Relaxed crystal structures

TiFe5 (P-3m1), relaxed in r2SCAN:
{"group": "P-3m1", "cell": {"a": 4.093, "c": 5.035}, "sites": [["Ti", "1a", 0, 0, 0], ["Fe", "1b", 0, 0, 0.5], ["Fe", "2d", "1/3", "2/3", 0.1763], ["Fe", "2d", "1/3", "2/3", 0.6641]]}

Fe13Ir3 (Pm-3m), relaxed in r2SCAN:
{"group": "Pm-3m", "cell": {"a": 5.84}, "sites": [["Fe", "1a", 0, 0, 0], ["Fe", "1b", 0.5, 0.5, 0.5], ["Fe", "3d", 0.5, 0, 0], ["Fe", "8g", 0.2473, 0.2473, 0.2473], ["Ir", "3c", 0, 0.5, 0.5]]}
